Relaxed crystal structures

Bi3O3S (R-3), relaxed in r2SCAN+rVV10:
{"group": "R-3", "cell": {"a": 6.83, "c": 20.255}, "sites": [["Bi", "18f", 0.0061, 0.3599, 0.0748], ["O", "18f", 0.0256, 0.7407, 0.7023], ["S", "6c", 0, 0, 0.1672]]}

TlNi3S3 (R-3), relaxed in r2SCAN+rVV10:
{"group": "R-3", "cell": {"a": 6.191, "c": 23.192}, "sites": [["Tl", "6c", 0, 0, 0.1665], ["Ni", "18f", 0.0013, 0.3319, 0.6991], ["S", "18f", 0.0015, 0.3311, 0.6019]]}

YAl3Ge3 (R-3), relaxed in r2SCAN+rVV10:
{"group": "R-3", "cell": {"a": 7.162, "c": 20.502}, "sites": [["Y", "6c", 0, 0, 0.1663], ["Al", "18f", 0.0024, 0.3345, 0.6223], ["Ge", "18f", 0.0013, 0.33, 0.4173]]}

YBe3As3 (R-3), relaxed in r2SCAN+rVV10:
{"group": "R-3", "cell": {"a": 6.606, "c": 19.737}, "sites": [["Y", "6c", 0, 0, 0.1663], ["Be", "18f", 0.0013, 0.3305, 0.958], ["As", "18f", 0.0008, 0.3282, 0.4093]]}

ScBe3As3 (R-3), relaxed in r2SCAN+rVV10:
{"group": "R-3", "cell": {"a": 6.504, "c": 18.83}, "sites": [["Sc", "6c", 0, 0, 0.1662], ["Be", "18f", 0.0001, 0.3298, 0.9571], ["As", "18f", 0.0014, 0.3308, 0.4136]]}

NiIr3B3 (R-3), relaxed in r2SCAN+rVV10:
{"group": "R-3", "cell": {"a": 6.232, "c": 13.568}, "sites": [["Ni", "6c", 0, 0, 0.1702], ["Ir", "18f", 0.0092, 0.3047, 0.6004], ["B", "18f", 0.0079, 0.3724, 0.4303]]}
